Relaxed structures from a DFT study of a Si dangling bond (backed by three Si, a centre of the Pb family) near the interface of SiO2 on Si(111) (model 2)

They can include metastable forms and reference structures, such as a clean host or a free molecule. Learned potentials proposed many of the starting structures, and made any amorphous part.

A periodic cell (H7O168Si366, charge +1), relaxed in HSE06:
541
Lattice="11.5491 13.3358 0 -11.5491 13.3358 0 0.6041 -0.0856 30.1759" pbc="T T T"
Si -7.436 13.299 0.746
Si 2.139 3.269 0.804
Si 3.965 6.681 0.847
Si 4.106 13.331 0.751
Si 2.177 16.587 0.803
Si 4.008 19.993 0.849
Si -1.731 3.321 0.943
Si 0.172 6.866 0.918
Si -5.578 9.875 0.853
Si 5.971 9.894 0.85
Si -11.51 13.347 0.868
Si 0.044 13.348 0.867
Si -1.697 16.687 0.935
Si 0.205 20.204 0.917
Si -3.691 6.611 1.024
Si 1.995 9.971 0.992
Si 6.015 16.631 1.001
Si -3.656 19.962 1.021
Si 2.007 23.299 0.992
Si -1.615 9.929 1.078
Si -3.731 13.315 1.149
Si -1.605 23.269 1.078
Si 7.825 13.346 1.155
Si -9.469 12.261 1.488
Si 2.086 12.266 1.489
Si -5.574 16.652 1.475
Si 2.074 18.862 1.545
Si 2.051 5.535 1.552
Si -7.548 8.869 1.647
Si 3.999 8.889 1.645
Si 0.202 2.211 1.663
Si -1.697 5.572 1.654
Si -3.632 8.851 1.714
Si -5.641 12.111 1.71
Si 5.909 12.129 1.702
Si -7.546 15.475 1.697
Si 0.22 15.549 1.657
Si 4.073 15.509 1.682
Si -5.64 18.946 1.722
Si -1.674 18.923 1.667
Si 5.912 18.863 1.72
Si -3.632 22.202 1.714
Si -1.767 12.177 1.778
Si 9.775 12.178 1.777
Si -3.576 15.553 1.85
Si 7.921 15.577 1.859
Si 0.216 8.894 2.087
Si 0.222 22.23 2.088
Si -9.45 12.223 3.921
Si 2.098 12.228 3.92
Si 0.192 2.206 4.032
Si -1.722 5.547 4.03
Si 2.083 5.527 3.962
Si -7.524 8.871 4.022
Si 4.018 8.879 4.02
Si 0.203 15.542 4.027
Si 4.039 15.517 4.04
Si -1.707 18.888 4.04
Si 2.096 18.858 3.956
Si -3.659 8.872 4.07
Si -5.63 12.157 4.062
Si -1.753 12.189 4.112
Si 5.919 12.168 4.055
Si 9.797 12.196 4.112
Si -7.511 15.518 4.084
Si -5.616 18.871 4.103
Si 5.929 18.875 4.066
Si -3.651 22.217 4.07
Si -3.665 15.557 4.196
Si 7.889 15.557 4.17
Si 0.192 8.868 4.348
Si 0.2 22.203 4.349
Si 0.186 4.423 4.825
Si -5.601 7.767 4.832
Si 5.95 7.788 4.83
Si -7.569 11.091 4.818
Si 3.983 11.099 4.814
Si -9.455 14.402 4.824
Si 2.113 14.411 4.817
Si 5.95 14.402 4.846
Si 4.007 17.75 4.814
Si -7.554 17.759 4.823
Si 0.2 17.757 4.825
Si -3.665 4.464 4.856
Si -1.771 7.735 4.913
Si 2.15 7.716 4.872
Si -3.686 11.084 4.862
Si 0.21 11.145 4.879
Si 7.861 11.093 4.859
Si -5.599 14.388 4.854
Si -1.708 14.422 4.861
Si 9.826 14.428 4.868
Si -3.65 17.804 4.862
Si 2.154 21.046 4.871
Si -1.767 21.077 4.916
Si 0.205 24.481 4.88
Si -3.667 4.447 7.207
Si 0.19 4.416 7.186
Si 2.133 7.733 7.215
Si -5.6 7.765 7.192
Si 5.949 7.763 7.195
Si -7.537 11.094 7.179
Si -3.676 11.088 7.204
Si 0.197 11.124 7.22
Si 4.011 11.097 7.176
Si 7.874 11.091 7.202
Si -9.437 14.408 7.194
Si -5.599 14.406 7.208
Si -1.734 14.424 7.216
Si 2.112 14.408 7.185
Si 5.949 14.408 7.197
Si 9.819 14.422 7.217
Si -7.531 17.756 7.191
Si -3.664 17.781 7.217
Si 0.196 17.751 7.186
Si 4.021 17.754 7.181
Si 2.137 21.067 7.214
Si 0.2 24.46 7.221
Si -1.764 7.741 7.25
Si -1.76 21.08 7.252
Si -1.743 3.315 7.972
Si 2.107 3.293 7.976
Si 0.19 6.636 7.974
Si 4.043 6.638 7.999
Si -3.695 6.653 8.02
Si -5.606 9.989 7.969
Si -1.737 9.989 7.969
Si 2.109 9.975 7.967
Si 5.943 9.993 7.965
Si -11.361 13.325 8.022
Si -7.519 13.302 8.004
Si -3.667 13.307 7.985
Si 0.191 13.327 8.017
Si 4.031 13.306 8.001
Si 7.879 13.311 7.984
Si -5.594 16.642 7.957
Si 2.113 16.627 7.975
Si 5.955 16.641 7.955
Si -1.736 16.651 7.972
Si -3.692 19.992 8.02
Si 0.193 19.972 7.974
Si 4.046 19.969 7.998
Si -1.737 23.328 7.969
Si 2.109 23.308 7.968
Si -1.741 3.304 10.324
Si 2.116 3.283 10.335
Si 0.19 6.636 10.323
Si 4.03 6.652 10.347
Si -5.59 9.992 10.323
Si -1.735 9.989 10.322
Si 2.113 9.987 10.313
Si 5.959 9.992 10.321
Si -3.674 13.303 10.342
Si 7.875 13.304 10.339
Si -5.589 16.638 10.319
Si -1.739 16.639 10.326
Si 2.118 16.618 10.333
Si 5.96 16.638 10.316
Si 0.192 19.972 10.323
Si 4.031 19.986 10.345
Si -1.734 23.325 10.322
Si 2.115 23.322 10.314
Si -3.693 6.65 10.364
Si -7.507 13.305 10.37
Si 0.181 13.312 10.365
Si 4.041 13.305 10.366
Si 11.733 13.312 10.369
Si -3.692 19.987 10.365
Si 0.179 2.194 11.129
Si -1.748 5.532 11.077
Si 2.111 5.506 11.094
Si -3.662 8.888 11.109
Si 0.195 8.871 11.08
Si 4.037 8.896 11.102
Si 7.887 8.889 11.108
Si -9.438 12.196 11.135
Si -1.753 12.203 11.134
Si 2.11 12.198 11.132
Si 9.796 12.204 11.134
Si -7.496 15.532 11.143
Si -3.663 15.524 11.11
Si 0.181 15.53 11.128
Si 4.054 15.532 11.142
Si 7.885 15.524 11.11
Si 2.113 18.841 11.094
Si -5.618 18.854 11.116
Si -1.747 18.868 11.076
Si 5.931 18.852 11.117
Si 0.195 22.207 11.08
Si 4.038 22.23 11.103
Si -5.584 12.19 11.171
Si 5.964 12.191 11.168
Si -1.754 5.529 13.412
Si 2.106 5.491 13.439
Si 0.212 8.873 13.422
Si 4.041 8.927 13.45
Si 2.106 18.826 13.438
Si -1.754 18.865 13.412
Si 0.212 22.209 13.422
Si 0.178 2.182 13.481
Si -3.648 8.883 13.461
Si 7.901 8.883 13.461
Si -9.443 12.205 13.49
Si -1.765 12.203 13.494
Si 2.104 12.205 13.488
Si 5.974 12.178 13.549
Si 9.784 12.204 13.494
Si -7.474 15.532 13.512
Si -3.656 15.519 13.468
Si 0.178 15.518 13.481
Si 4.075 15.532 13.511
Si 7.893 15.518 13.467
Si -5.645 18.855 13.458
Si 5.904 18.855 13.458
Si 4.042 22.262 13.45
Si -5.574 12.179 13.551
Si 2.149 7.729 14.133
Si 2.15 21.064 14.133
Si 0.152 4.41 14.201
Si -5.599 7.765 14.156
Si -1.706 7.753 14.169
Si 5.95 7.766 14.155
Si 0.163 11.092 14.234
Si -9.418 14.435 14.238
Si 2.131 14.435 14.237
Si 0.152 17.746 14.199
Si -3.694 17.764 14.159
Si 7.854 17.763 14.16
Si -1.706 21.089 14.168
Si 0.163 24.428 14.234
Si 4.002 4.409 14.336
Si -5.548 14.403 14.322
Si -1.742 14.42 14.315
Si 6.001 14.402 14.321
Si 9.806 14.42 14.316
Si 4.002 17.744 14.336
Si -7.537 11.136 14.358
Si -3.64 11.065 14.366
Si 4.012 11.136 14.357
Si 7.909 11.065 14.366
Si 2.203 7.696 16.447
Si 2.203 21.032 16.447
Si 0.111 4.401 16.535
Si -1.635 7.723 16.496
Si -5.585 7.787 16.474
Si 5.963 7.787 16.474
Si 0.111 17.737 16.534
Si -3.743 17.793 16.477
Si 7.806 17.793 16.478
Si -1.635 21.06 16.495
Si 0.154 11.083 16.58
Si -9.403 14.448 16.584
Si 2.146 14.447 16.583
Si 0.153 24.419 16.581
Si 3.975 4.388 16.734
Si -5.477 14.395 16.697
Si -1.748 14.418 16.702
Si 6.071 14.395 16.696
Si 9.8 14.419 16.703
Si 3.975 17.723 16.733
Si -3.597 10.999 16.762
Si 7.952 10.999 16.762
Si -7.556 11.184 16.76
Si 3.992 11.184 16.759
Si -3.631 6.697 17.164
Si 2.043 9.886 17.244
Si -3.631 20.033 17.162
Si 2.043 23.222 17.244
Si -1.877 3.378 17.347
Si 0.3 6.606 17.255
Si -5.63 9.971 17.346
Si 5.918 9.971 17.345
Si -1.877 16.714 17.345
Si 0.3 19.941 17.254
Si 1.957 3.296 17.424
Si 4.119 6.657 17.386
Si 0.244 13.325 17.355
Si 11.793 13.326 17.355
Si -5.578 16.648 17.384
Si 1.957 16.631 17.422
Si 5.971 16.648 17.384
Si 4.119 19.993 17.385
Si -1.636 9.837 17.502
Si -7.464 13.5 17.54
Si 4.084 13.5 17.539
Si -1.637 23.173 17.502
Si -3.591 13.204 17.589
Si 7.957 13.204 17.59
O -3.651 6.779 18.795
O 1.698 9.525 18.825
O -3.651 20.114 18.793
O 1.698 22.861 18.825
H -5.461 16.71 18.869
H 6.087 16.708 18.869
O 0.355 0.06 18.998
O 1.632 3.23 19.044
O -2.152 3.619 18.962
O 4.251 6.824 19.028
O 0.354 13.394 18.998
O 1.632 16.566 19.042
O -2.151 16.954 18.961
O 4.252 20.161 19.027
O -7.372 13.996 19.128
O 4.176 13.997 19.128
Si 0.553 6.664 19.582
Si -5.969 9.768 19.633
Si 5.579 9.767 19.633
Si 0.553 19.999 19.581
Si -1.374 9.117 19.797
Si -1.375 22.452 19.797
O -7.547 9.82 19.971
O 4.001 9.818 19.972
O -9.405 11.729 19.976
O 2.142 11.727 19.978
Si -3.292 13.279 19.98
Si 8.257 13.279 19.981
Si -3.941 7.604 20.13
O -0.558 7.738 20.051
Si 2.428 10.144 20.134
O -2.472 14.638 20.13
O 9.075 14.639 20.132
Si -3.942 20.938 20.128
O -0.558 21.073 20.051
Si 2.429 23.481 20.133
O 0.308 5.19 20.236
O 1.979 7.162 20.185
O -5.356 8.369 20.164
O 6.192 8.367 20.163
O 0.308 18.526 20.234
O 1.979 20.499 20.183
O -2.861 8.786 20.35
Si -10.363 12.979 20.312
Si 1.185 12.978 20.312
O -2.862 22.12 20.35
Si -2.034 2.817 20.359
Si 0.825 3.652 20.383
O -5.263 10.973 20.447
O 6.285 10.971 20.447
Si -2.033 16.152 20.356
Si 0.825 16.988 20.381
Si 3.5 6.696 20.451
Si 3.5 20.034 20.45
O -0.468 2.761 20.731
O -2.417 12.122 20.722
O 9.133 12.122 20.722
Si -7.733 14.024 20.717
Si 3.816 14.024 20.716
O -0.467 16.098 20.73
O -0.685 10.231 20.753
O -9.343 14.104 20.849
O 2.205 14.104 20.848
O -0.686 23.565 20.753
O 3.554 5.141 20.874
O -4.659 13.418 20.858
O 6.89 13.415 20.859
O 3.555 18.479 20.875
O -3.95 19.794 21.247
O -3.946 6.462 21.251
O -7.143 12.649 21.331
O 4.404 12.647 21.329
H 1.938 9.63 21.406
Si -5.594 12.219 21.41
Si 5.953 12.217 21.41
H 1.939 22.968 21.406
Si -1.11 11.592 21.512
Si 10.44 11.591 21.511
O 0.109 12.644 21.453
O -2.976 16.772 21.505
O 8.573 16.774 21.507
O 0.11 25.979 21.452
O 1.804 3.417 21.647
O -7.086 15.2 21.624
O 4.462 15.199 21.624
O 1.805 16.753 21.644
O 4.086 7.477 21.741
O 4.087 20.818 21.737
Si 2.835 4.522 22.184
Si 2.836 17.859 22.183
O 1.875 5.669 22.849
O 1.873 19.005 22.845
Si -3.96 19.795 22.847
Si -3.961 6.462 22.851
O -6.477 9.494 23.025
O 5.071 9.486 23.028
O -5.304 11.872 22.951
O 6.239 11.868 22.951
Si -6.671 15.871 23.049
Si 4.877 15.869 23.05
O -5.057 16.045 23.048
O 6.491 16.043 23.049
Si -3.621 16.79 22.989
Si 7.926 16.791 22.992
Si 4.825 7.891 23.107
O -1.313 11.304 23.081
O 10.239 11.305 23.081
O -7.553 17.248 23.133
O 3.995 17.248 23.132
Si 4.824 21.234 23.104
O -2.623 7.224 23.307
O -2.624 20.565 23.298
O -5.311 7.17 23.351
O 6.239 7.163 23.351
O -3.922 18.306 23.425
O 7.62 18.307 23.425
O -0.509 4.56 23.668
O -0.513 17.894 23.66
Si 0.679 5.642 23.932
Si -5.647 10.596 23.867
Si 5.901 10.591 23.867
Si 0.675 18.977 23.926
O -2.509 16.2 24.029
O 9.04 16.205 24.032
O -0.095 7.073 24.143
O -0.102 20.406 24.138
O -4.226 9.962 24.281
O 7.325 9.962 24.278
O 3.943 7.525 24.422
O -7.045 15.041 24.389
O 4.499 15.037 24.387
O 3.934 20.873 24.415
Si -1.098 3.394 24.649
Si -1.647 7.405 24.562
Si -0.859 11.579 24.607
Si -1.097 16.728 24.644
Si -1.652 20.742 24.556
Si -0.856 24.915 24.607
O 0.029 2.249 24.716
O 0.03 15.586 24.715
O -0.193 13.036 24.781
O 11.366 13.034 24.782
O -1.948 8.877 25.135
O 4.988 11.043 25.115
O -6.561 11.053 25.113
O -1.949 22.212 25.133
O 0.25 10.521 25.151
O 0.25 23.854 25.151
O 1.459 5.125 25.256
O 2.242 14.14 25.284
O -9.304 14.153 25.292
O 1.448 18.46 25.251
Si 0.628 0.941 25.433
Si -3.092 9.983 25.413
Si 8.458 9.985 25.411
Si 0.627 14.275 25.43
O -2.247 11.373 25.452
O 9.304 11.374 25.45
O -2.094 6.405 25.747
O -2.11 19.74 25.737
Si -7.847 14.72 25.756
Si 3.695 14.714 25.755
Si 3.923 7.525 26.038
Si 3.915 20.87 26.031
O -1.318 3.981 26.163
O 2.587 10.762 26.243
O -1.32 17.319 26.156
O 2.584 24.124 26.244
Si -7.386 10.535 26.406
Si 4.168 10.524 26.41
O 2.425 7.184 26.541
O 2.418 20.519 26.533
O 4.407 8.946 26.612
O -7.16 8.958 26.607
Si 1.026 10.543 26.57
Si 1.026 23.884 26.571
Si 1.599 5.808 26.705
O 4.91 6.424 26.69
O -6.934 13.718 26.653
O 4.608 13.713 26.651
O -8.082 16.009 26.711
O 3.444 16.004 26.702
Si 1.589 19.147 26.699
O 4.911 19.782 26.679
Si -1.366 5.46 26.82
O -3.942 9.74 26.773
O 7.607 9.738 26.77
Si -1.372 18.8 26.808
O 0.332 1.017 27.021
O 0.331 14.353 27.019
O 0.09 6.037 27.203
O 0.078 19.388 27.19
O 0.746 9.198 27.444
O 0.757 22.537 27.444
O 0.48 11.773 27.452
O 0.469 25.108 27.453
O -4.581 12.791 27.594
O 6.962 12.787 27.598
O 2.376 4.838 27.714
O -6.803 11.337 27.679
O 4.744 11.332 27.68
O -1.812 13.085 27.688
O 9.732 13.088 27.686
O 2.348 18.168 27.711
Si -6.208 12.836 27.8
Si 5.334 12.835 27.804
Si -0.21 13.145 27.936
Si 11.332 13.147 27.938
Si 3.426 3.648 27.984
Si 3.412 16.986 27.972
Si 5.318 5.875 28.149
Si 5.319 19.219 28.135
O -2.191 5.526 28.21
O -6.646 17.639 28.227
O 4.884 17.654 28.178
O -2.196 18.86 28.202
O -4.652 6.095 28.308
O -4.654 19.423 28.337
Si -3.673 9.594 28.355
Si 7.876 9.599 28.352
Si -3.167 12.558 28.376
Si 8.378 12.562 28.38
O -2.907 8.16 28.496
O -2.909 21.496 28.49
O 8.632 10.984 28.75
O -2.919 10.984 28.753
Si -3.23 6.597 28.891
Si -3.225 19.937 28.887
H -1.692 3.773 29.015
Si 0.787 8.953 29.041
H -1.667 17.17 29.018
Si 0.795 22.29 29.041
O -6.59 13.367 29.291
O 4.945 13.363 29.29
O 2.942 16.273 29.345
O 2.938 2.934 29.354
O 4.581 6.649 29.371
O -4.947 9.57 29.371
O 6.605 9.566 29.37
O 4.591 19.98 29.369
O -1.155 3.121 29.478
O 0.78 7.386 29.531
O 0.253 13.378 29.454
O 11.804 13.375 29.454
O -1.168 16.482 29.474
O 0.79 20.721 29.529
O 2.169 9.642 29.581
O 2.175 22.979 29.582
O -0.524 9.689 29.676
O -3.289 13.439 29.713
O 8.262 13.439 29.715
H 6.729 16.508 29.694
O -0.519 23.021 29.675
